Relaxed structures: amorphous Pb50Ba35Bi15 oxide

A learned potential made each cell by melting and quenching, and DFT then relaxed it at 0 K.

A cell of the glass, with its volume free (Ba17Bi8O53Pb24), relaxed in r2SCAN+rVV10:
102
Lattice="13.3374 0 0 0 13.3374 0 0 0 13.3374" pbc="T T T"
O 6.155 5.371 0.127
Pb 9.197 8.792 0.21
Bi 12.85 8.86 0.22
Pb 9.667 2.433 0.45
O 7.156 8.012 0.826
O 4.324 8.14 0.801
O 5.265 11.104 0.839
Bi 10.963 12.422 0.82
O 9.105 0.237 0.868
O 3.172 0.085 0.95
O 3.705 3.569 1.051
O 1.647 5.703 1.337
O 8.126 10.375 1.724
O 8.199 3.177 1.97
O 10.212 8.207 2.073
Pb 5.933 9.36 2.131
Pb 2.017 1.556 2.216
Ba 7.664 5.83 2.338
O 0.07 8.801 2.255
O 12.161 5.709 2.356
O 2.684 10.558 2.392
Bi 6.336 2.333 2.523
Pb 4.177 12.241 2.498
Ba 2.479 7.893 2.617
O 10.706 11.576 2.773
Pb 0.588 11.221 2.884
Pb 3.765 4.466 3.099
Pb 0.534 4.711 3.241
O 5.908 4.172 3.349
Pb 9.451 9.764 3.401
Ba 8.621 13.031 3.515
Bi 10.535 3.576 3.632
Pb 12.061 7.54 3.616
O 3.487 2.407 3.705
O 1.676 0.013 3.751
O 10.207 1.551 3.89
O 6.984 1.678 4.409
O 0.851 6.587 4.396
Ba 12.362 0.363 4.668
O 12.357 3.305 4.831
O 7.317 6.318 4.821
O 0.598 10.998 5.166
O 9.45 4.239 5.312
Pb 5.662 0.306 5.651
Pb 2.198 12.463 5.704
O 7.49 12.471 5.816
Ba 1.898 2.673 5.892
Pb 9.059 6.435 5.989
Ba 6.264 4.313 6.086
Ba 9.036 1.808 6.418
O 10.653 13.139 6.372
Pb 1.779 6.636 6.472
Pb 7.007 10.378 6.52
O 0.8 0.542 6.642
Pb 12.046 4.751 6.636
Pb 10.644 11.01 6.711
O 0.971 4.722 7.047
O 6.296 1.54 7.426
O 3.92 3.422 7.575
O 0.179 7.677 7.566
Ba 0.67 10.141 7.641
O 8.24 5.254 7.786
O 5.639 11.386 7.921
O 8.741 10.85 7.973
O 5.393 5.921 8.128
O 11.866 3.279 8.182
Pb 4.256 1.349 8.364
O 11.965 11.252 8.446
Ba 12.004 0.654 8.576
O 9.464 1.366 8.863
O 6.812 8.678 8.851
Ba 7.637 13.071 8.899
Bi 7.119 6.336 9.234
Pb 12.079 7.516 9.204
Bi 4.25 4.555 9.401
Ba 0.603 3.844 9.645
Pb 5.293 10.132 9.624
Pb 8.613 9.588 9.762
Ba 9.767 3.503 9.881
O 4.42 2.49 10.209
O 0.068 9.087 10.171
O 6.224 4.598 10.33
O 13.285 6.254 10.611
O 7.122 10.996 10.649
O 0.896 1.377 10.672
Pb 1.644 7.669 10.725
Ba 11.881 11.062 10.975
O 11.524 0.176 11.405
O 11.973 3.332 11.467
O 8.472 3.122 12.146
O 1.743 4.034 12.149
Bi 12.822 1.552 12.2
Ba 3.018 1.724 12.19
Pb 6.323 3.477 12.332
Pb 5.743 7.343 12.627
O 1.375 8.087 12.909
Ba 12.854 5.243 13.037
O 10.088 10.953 12.961
Ba 7.455 11.887 13.073
Bi 3.082 5.235 13.231
Ba 2.926 10.358 13.193
O 0.104 10.794 13.213

A cell of the glass, with its volume free (Ba17Bi6O50Pb24), relaxed in r2SCAN+rVV10:
97
Lattice="12.9474 0 0 0 12.9474 0 0 0 12.9474" pbc="T T T"
O 3.097 3.724 0.137
Pb 7.499 12.593 0.074
Pb 5.562 3.142 0.213
Ba 5.6 9.079 0.219
O 8.384 9.436 0.213
O 12.807 4.514 0.259
O 0.203 0.671 0.569
Pb 1.656 9.628 0.634
O 9.606 4.752 0.782
O 0.624 7.452 0.769
Ba 3.049 6.218 0.897
O 10.845 11.238 0.942
Pb 3.695 12.319 0.87
Ba 1.276 2.787 1.599
O 3.649 10.299 1.68
Pb 12.501 5.98 2.013
Pb 9.212 10.155 2.073
Pb 11.854 12.881 2.11
O 11.158 2.332 2.25
O 10.335 8.032 2.263
O 4.864 7.355 2.377
Pb 9.091 2.992 2.823
O 1.607 5.2 2.792
Bi 8.985 6.521 2.81
O 4.405 0.018 3.136
Pb 6.314 11.809 3.315
O 10.074 4.926 3.636
O 7.029 0.863 3.78
Pb 5.746 6.249 3.949
Pb 5.161 2.201 3.968
Ba 4.006 9.37 4.017
Pb 2.407 0.323 4.058
Pb 2.125 6.046 4.715
Pb 0.449 10.219 4.817
O 8.774 6.998 4.913
O 1.675 8.288 4.913
Ba 11.852 3.267 4.991
O 2.416 11.322 4.953
O 9.409 2.522 5.065
O 5.836 7.9 5.311
O 5.918 11.001 5.322
O 3.709 1.31 5.527
O 0.217 5.509 5.514
Bi 11.125 6.652 5.619
Pb 7.651 9.144 5.694
Pb 7.976 1.055 5.761
O 6.416 2.69 5.83
Ba 8.091 4.731 6.296
O 10.635 4.867 6.679
Ba 4.273 12.102 6.806
O 0.591 10.256 6.976
Pb 2.319 8.877 7.16
O 0.301 2.665 7.362
O 11.008 7.66 7.452
Pb 4.992 2.78 7.565
Bi 1.112 0.776 7.737
Pb 10.722 12.435 7.674
Ba 1.13 5.14 7.953
O 7.514 9.01 7.974
O 5.925 0.846 8.37
O 6.51 4.231 8.413
Pb 7.402 12.026 8.44
O 1.348 7.62 8.578
Bi 5.552 8.808 8.645
O 12.351 0.337 8.946
O 9.421 0.934 8.852
Ba 11.122 3.03 8.893
Ba 12.197 9.309 8.931
O 5.396 10.883 8.989
Pb 10.202 6.341 9.066
O 2.317 0.878 9.426
O 10.306 11.131 9.418
O 12.095 5.274 9.468
Ba 7.441 2.498 10.094
Ba 5.167 5.555 10.122
O 2.565 5.056 10.317
Pb 2.666 9.571 10.532
Ba 4.694 0.002 10.621
O 6.106 8.164 10.57
Ba 8.512 9.319 10.568
O 10.756 7.83 10.666
O 7.817 12.129 10.745
Pb 9.937 12.811 10.789
O 4.633 2.899 10.878
O 9.495 3.944 10.875
Bi 2.57 3.129 11.114
Ba 0.509 6.563 11.178
O 0.538 9.633 11.256
Ba 0.572 12.474 11.312
O 2.804 11.392 11.788
O 6.744 4.678 11.962
Bi 8.702 5.505 11.99
O 6.512 1.41 12.235
O 3.046 8.343 12.317
Pb 11.095 3.13 12.932
Ba 11.377 8.909 12.881
O 5.587 11.629 12.883

A cell of the glass, with its volume free (Ba17Bi8O53Pb24), relaxed in r2SCAN+rVV10:
102
Lattice="13.1287 0 0 0 13.1287 0 0 0 13.1287" pbc="T T T"
Pb 6.826 1.231 0.099
Pb 4.558 4.088 0.38
O 7.953 4.141 0.387
Ba 10.128 2.557 0.683
Pb 8.379 7.198 0.713
O 11.803 0.507 0.823
O 9.239 9.213 1.248
Ba 5.724 10.536 1.173
O 11.589 7.134 1.255
O 5.57 2.379 1.43
Pb 0.38 1.934 1.469
O 6.469 8.074 1.589
Ba 0.65 5.374 1.713
Pb 4.374 7.362 1.718
Bi 11.266 9.166 1.667
O 2.839 3.502 1.807
Ba 3.637 0.734 1.903
O 12.029 3.495 2.186
O 5.002 5.343 2.182
O 0.809 12.036 2.429
Pb 11.68 12.376 2.657
Ba 7.332 4.25 2.846
O 8.758 6.441 2.77
Pb 1.989 10.256 2.93
O 3.827 11.339 2.877
O 9.188 2.483 3.044
O 7.121 11.134 3.139
Bi 8.496 12.639 3.583
Bi 3.606 4.075 3.73
O 10.853 8.738 3.704
Pb 10.719 6.461 3.752
Ba 8.057 8.829 3.837
O 11.86 0.943 3.992
O 1.917 5.265 4.035
Pb 10.99 3.004 4.091
O 6.854 0.508 4.345
O 3.332 1.912 4.394
Ba 1.187 0.486 4.673
Pb 4.671 7.881 5.178
Ba 5.269 11.718 5.174
O 9.27 11.641 5.336
Pb 7.161 2.14 5.743
O 9.442 6.846 5.692
O 6.269 9.21 5.874
Ba 11.141 9.807 6.134
Ba 1.594 6.633 6.183
Pb 1.836 10.666 6.294
O 12.936 11.661 6.278
O 2.99 12.655 6.392
Ba 11.285 0.39 6.524
O 5.287 6.179 6.452
O 12.334 7.414 6.518
Pb 3.608 1.674 6.633
O 3.204 8.588 6.614
O 8.804 1.096 6.754
O 0.669 1.795 6.794
O 5.728 0.915 6.86
Bi 10.723 6.428 7.304
Pb 8.094 12.158 7.411
Ba 7.24 7.641 7.551
Pb 0.518 3.677 7.83
O 2.451 4.947 7.981
O 9.866 8.197 8.075
Pb 4.694 4.995 8.157
O 1.813 10.667 8.46
O 10.082 11.376 8.479
Ba 1.121 0.07 8.691
Pb 9.257 2.35 8.868
Ba 4.042 9.37 8.977
O 11.172 1.202 9.074
Ba 5.836 1.053 9.423
O 7.497 9.405 9.434
O 8.426 0.4 9.476
O 4.743 6.823 9.483
Pb 0.131 9.628 9.626
Pb 9.674 9.414 9.835
O 0.889 2.601 9.865
O 5.243 11.757 9.947
O 3.328 0.684 10.152
O 12.59 11.88 10.212
Bi 10.493 12.656 10.181
O 2.03 8.554 10.44
O 12.78 5.279 10.495
Ba 2.236 5.943 10.6
Bi 12.32 3.335 10.976
Pb 6.9 10.809 11.026
O 9.417 2.923 11.228
Bi 3.654 12.166 11.443
Pb 2.513 2.309 11.531
O 6.344 2.563 11.506
Bi 7.745 4.15 11.474
Pb 5.721 7.312 11.49
O 5.279 9.477 11.705
Pb 12.048 7.232 12.036
O 12.921 9.392 12.063
O 3.878 6.927 12.646
Pb 2.039 8.737 12.612
O 2.126 0.47 12.679
O 0.964 6.829 12.742
Ba 0.146 11.893 12.706
O 0.383 3.213 12.758
O 5.098 12.869 12.843

A cell of the glass, with its volume free (Ba17Bi8O54Pb25), relaxed in r2SCAN+rVV10:
104
Lattice="13.2228 0 0 0 13.2228 0 0 0 13.2228" pbc="T T T"
Bi 13.131 5.45 0.043
Pb 0.589 10.174 0.035
O 9.391 12.821 0.19
O 8.162 2.189 0.315
O 6.126 0.336 0.648
Ba 10.76 2.542 0.636
O 11.114 5.376 0.615
Ba 3.184 8.069 0.844
O 8.707 7.871 0.884
Ba 5.04 11.301 0.968
O 4.231 5.36 1.203
Ba 5.638 2.824 1.277
O 1.012 12.075 1.259
O 0.789 6.784 1.435
O 5.712 8.623 1.374
Ba 11.605 12.222 1.847
O 0.284 3.627 1.903
O 7.459 4.695 1.882
Pb 9.299 6.048 2.013
Pb 9.208 9.771 2.221
Ba 8.17 0.203 2.516
O 7.266 10.893 2.623
Pb 5.936 6.058 2.694
O 10.524 1.447 2.798
Bi 1.055 1.912 2.805
Pb 12.435 7.713 2.779
O 3.036 2.609 2.932
O 13.155 9.877 2.873
Ba 2.263 5.152 3.027
O 3.327 9.834 3.006
Pb 1.668 11.235 3.335
Pb 6.212 9.25 3.568
Pb 12.017 4.346 3.884
O 6.127 2.027 3.956
O 8.41 8.615 3.984
O 10.262 11.707 4.03
O 4.684 4.922 4.291
O 0.058 6.237 4.298
O 0.369 2.796 4.627
Ba 8.286 3.378 4.617
Pb 2.948 8.309 4.689
O 7.745 5.824 4.761
Pb 4.305 2.886 4.867
Ba 11.08 0.841 5.107
Pb 12.263 10.527 5.174
O 8.35 0.424 5.444
Bi 9.284 7.232 5.362
O 1.272 9.379 5.442
Pb 6.105 0.227 5.493
Pb 8.909 11.437 5.696
O 11.021 8.818 5.818
Pb 1.818 0.808 5.885
O 10.999 3.449 5.869
Ba 5.752 6.504 6.182
O 13.221 12.946 6.291
O 4.031 8.731 6.63
Ba 13.109 7.446 6.665
O 8.177 7.722 7.132
Pb 5.863 9.995 7.113
O 8.072 3.463 7.182
Ba 2.261 10.861 7.333
O 10.329 12.248 7.315
O 6.004 1.343 7.363
Bi 12.424 3.136 7.394
O 4.708 11.745 7.639
O 12.755 5.128 7.673
O 2.484 0.421 7.845
Bi 9.547 4.723 7.953
O 12.814 10.34 8.084
Ba 8.676 1.152 8.278
Ba 10.161 9.415 8.297
Pb 12.33 12.513 8.31
O 5.595 6.067 8.61
O 10.71 3.027 8.666
Pb 4.512 0.352 8.755
Ba 6.124 3.589 9.107
O 1.025 7.361 9.169
O 5.959 9.236 9.19
O 11.329 7.393 9.305
Pb 7.384 7.182 9.366
Ba 3.756 7.751 9.522
O 8.329 4.967 9.644
O 2.35 9.907 9.668
Bi 12.776 6.029 9.877
Pb 0.23 9.382 10.058
Pb 7.184 10.803 10.307
O 7.854 2.145 10.638
O 8.951 9.599 10.558
Pb 3.127 11.385 11.063
O 0.932 11.771 11.553
Pb 10.818 12.26 11.757
O 5.89 4.014 11.914
Pb 8.122 4.002 11.903
O 12.811 7.055 11.902
O 4.723 7.3 11.993
Ba 10.478 8.29 12.092
Pb 4.095 5.175 12.22
Bi 7.64 0.537 12.333
O 6.395 10.203 12.254
Pb 1.056 0.365 12.761
Bi 6.65 8.162 12.758
O 3.102 10.174 12.822
O 12.133 0.528 12.914
O 11.506 10.6 12.976

A cell of the glass, with its volume free (Ba17Bi6O50Pb24), relaxed in r2SCAN+rVV10:
97
Lattice="12.9808 0 0 0 12.9808 0 0 0 12.9808" pbc="T T T"
O 8.877 11.454 0.137
O 8.568 5.722 0.338
Pb 6.06 5.493 0.446
O 4.966 3.379 0.477
O 7.214 1.637 0.612
O 1.774 1.776 0.941
O 11.37 6.459 0.926
O 4.582 7.236 0.925
O 1.888 11.635 0.991
O 4.698 10.294 1.102
O 10.355 3.654 1.295
Pb 6.2 8.561 1.366
Bi 2.607 9.698 1.458
Ba 12.901 3.678 1.581
O 4.397 0.309 1.751
Bi 9.835 5.507 2.022
Pb 10.003 1.565 2.485
Pb 12.617 7.416 2.503
Pb 2.335 0.314 2.56
Ba 5.729 2.351 2.672
Ba 9.498 10.63 2.66
Pb 5.616 11.754 2.662
O 12.106 5.494 3.453
O 8.27 2.242 3.652
O 11.741 2.445 3.72
O 11.106 8.593 3.697
O 9.8 12.768 4.071
O 4.064 11.621 4.178
O 7.998 9.466 4.278
Pb 2.502 3.988 4.706
O 3.692 2.02 4.813
Pb 8.193 4.05 4.804
O 6.009 4.101 4.821
O 4.948 8.608 5.136
Pb 11.738 4.175 5.19
Ba 9.205 7.448 5.15
Ba 11.982 0.342 5.273
Ba 2.716 9.781 5.296
Pb 8.273 0.533 5.58
O 1.53 12.334 5.619
Pb 12.372 8.797 5.659
Bi 6.553 9.798 5.771
Pb 3.575 0.04 5.883
O 0.758 4.021 6
O 11.953 10.833 6.197
Ba 5.437 6.389 6.281
O 8.271 2.709 6.495
Pb 5.177 2.887 6.46
O 3.608 4.529 6.545
O 10.758 8.138 6.903
O 7.373 8.217 6.945
O 9.911 0.205 7.087
Pb 0.546 11.683 7.604
O 1.94 10.047 7.696
Ba 9.652 10.586 7.805
Ba 1.769 5.877 8.017
Pb 8.757 4.095 8.166
O 6.627 4.865 8.317
Pb 4.718 10.567 8.516
O 7.001 11.13 8.687
O 4.279 6.525 8.791
Pb 6.758 0.33 8.944
Pb 10.536 1.041 9.026
Ba 11.295 7.518 9.319
O 4.584 12.667 9.256
Pb 2.953 1.127 9.446
Bi 4.783 4.616 9.478
O 11.916 10.256 9.526
Ba 7.199 7.297 9.558
O 8.996 2.547 9.68
Pb 0.221 3.192 9.877
O 1.003 7.477 9.959
O 12.185 5.139 10.068
O 9.642 12.271 10.145
O 2.099 4.548 10.21
O 9.302 9.386 10.343
Ba 1.458 9.965 10.291
O 9.303 6.483 10.62
O 4.525 10.007 10.573
O 1.861 12.754 10.754
O 5.616 5.512 11.203
Bi 10.672 10.723 11.168
O 6.748 0.277 11.26
Ba 7.128 10.621 11.271
O 4.065 1.829 11.38
Ba 3.985 7.683 11.412
Pb 0.759 5.986 11.481
Ba 10.118 4.186 11.619
Bi 6.212 2.368 11.885
O 12.616 2.827 11.955
O 6.859 8.156 12.177
Ba 4.015 12.248 12.195
Pb 8.869 0.532 12.415
Pb 9.152 7.725 12.421
Ba 0.235 0.387 12.482
Pb 2.892 3.3 12.641
O 2.112 9.031 12.61

A cell of the glass, with its volume free (Ba17Bi8O53Pb24), relaxed in r2SCAN+rVV10:
102
Lattice="13.163 0 0 0 13.163 0 0 0 13.163" pbc="T T T"
O 9.054 5.963 0.472
Ba 11.349 7.196 0.498
Pb 7.66 7.821 0.725
Pb 3.129 1.188 0.773
O 9.712 2.355 0.802
Pb 4.097 4.776 1.112
Ba 6.459 12.01 1.102
O 5.338 9.301 1.185
Pb 12.537 0.365 1.345
Pb 11.38 3.529 1.601
O 3.432 6.829 1.742
O 6.492 1.583 1.768
O 6.378 6.463 1.927
O 1.466 0.455 2.183
Ba 7.817 4.274 2.173
O 0.266 6.67 2.194
O 2.395 4.35 2.511
O 4.243 13.144 2.515
O 11.959 11.88 2.644
O 11.12 8.705 2.692
Pb 12.967 9.899 2.748
Pb 5.014 7.889 2.845
Ba 8.967 0.957 2.889
O 11.879 1.777 3.018
O 10.132 4.369 3.174
Bi 1.875 6.195 3.412
O 7.664 11.923 3.385
Bi 5.319 1.752 3.592
Pb 9.29 9.547 3.663
Pb 2.481 12.317 3.664
Ba 1.075 2.571 3.881
Ba 11.36 6.485 4.145
O 7.18 2.688 4.157
Pb 5.739 11.251 4.21
O 0.604 5.061 4.947
O 5.779 0.216 5.004
Ba 12.064 12.821 5.012
O 0.024 9.925 5.067
O 1.889 0.571 5.239
O 10.185 10.953 5.199
O 9.888 1.306 5.304
Bi 10.866 3.15 5.323
O 9.565 7.928 5.262
Pb 2.121 9.284 5.346
Pb 8.379 12.226 5.822
O 6.757 10.603 6.058
Ba 7.341 8.213 6.441
O 12.55 2.222 6.543
Ba 7.44 2.353 6.606
Ba 11.19 9.247 6.746
O 9.53 3.901 6.808
O 12.113 6.789 6.761
O 2.069 7.34 6.83
Bi 0.642 5.67 6.995
O 2.581 10.574 7.048
Pb 4.027 6.057 7.32
Ba 4.929 12.566 7.341
Ba 2.033 2.011 7.448
O 4.665 2.213 7.423
O 7.444 0.155 8.002
Bi 1.1 11.877 8.005
Ba 10.124 5.902 8.151
O 5.262 7.535 8.228
O 8.998 8.297 8.368
Pb 11.536 2.124 8.519
O 2.728 12.994 8.649
Ba 2.902 8.872 9.024
O 12.221 4.291 9.088
O 0.159 0.905 9.258
O 2.962 6.081 9.313
Pb 4.958 2.842 9.423
O 0.969 10.551 9.589
O 5.83 11.148 9.585
Ba 7.079 8.927 9.941
O 2.754 2.781 10.03
Bi 7.252 12.656 9.951
O 5.474 0.769 10.116
Pb 10.691 8.808 10.289
Bi 1.806 4.816 10.599
Pb 3.758 12.531 10.79
Pb 4.941 6.215 10.881
O 10.241 6.562 10.871
Pb 0.861 1.802 11.107
Pb 11.667 4.701 11.191
O 9.045 9.907 11.19
O 3.984 8.153 11.389
Pb 8.427 5.425 11.641
O 0.11 6.099 11.645
O 6.981 7.106 11.885
Ba 0.251 11.241 11.898
Pb 9.804 1.213 12.022
O 1.937 0.211 12.089
O 3.144 5.33 12.216
O 10.973 12.519 12.366
O 11.604 9.399 12.497
O 7.853 0.294 12.602
Bi 4.309 9.883 12.558
Pb 6.275 1.829 12.685
O 4.8 0.141 12.783
O 2.316 9.955 12.999
Ba 1.708 7.47 13.127
Pb 9.902 10.741 13.094
